Relaxed structures: Li3SrGaTe4

In Li3SrGaTe4, one Ga atom in 4 was replaced by Ti, Zn or Hg. All runs used one cell of 36 atoms, in which the atoms and the lattice relaxed.

Ti substituting for Ga in Li3SrGaTe4 (P-43m), 1 in 4, spin-polarized, relaxed in PBEsol (GPAW):
{"group": "I-43m", "cell": {"a": 13.083}, "sites": [["Ga", "6b", 0, 0, 0.5], ["Li", "24g", 0.0008, 0.2524, 0.2524], ["Sr", "8c", 0.2484, 0.2484, 0.7516], ["Te", "8c", 0.1168, 0.1168, 0.1168], ["Te", "24g", 0.1159, 0.1159, 0.6172], ["Ti", "2a", 0, 0, 0]]}

Zn substituting for Ga in Li3SrGaTe4 (P-43m), 1 in 4, relaxed in PBEsol (GPAW):
{"group": "I-43m", "cell": {"a": 13.054}, "sites": [["Ga", "6b", 0, 0, 0.5], ["Li", "24g", 0.0019, 0.2483, 0.2483], ["Sr", "8c", 0.2487, 0.2487, 0.7513], ["Te", "8c", 0.1176, 0.1176, 0.1176], ["Te", "24g", 0.1159, 0.3839, 0.3839], ["Zn", "2a", 0, 0, 0]]}

Hg substituting for Ga in Li3SrGaTe4 (P-43m), 1 in 4, spin-polarized, relaxed in PBEsol (GPAW):
{"group": "I-43m", "cell": {"a": 13.137}, "sites": [["Ga", "6b", 0, 0, 0.5], ["Hg", "2a", 0, 0, 0], ["Li", "24g", 0.0067, 0.2527, 0.2527], ["Sr", "8c", 0.2416, 0.2416, 0.7584], ["Te", "8c", 0.1249, 0.1249, 0.1249], ["Te", "24g", 0.114, 0.114, 0.6172]]}
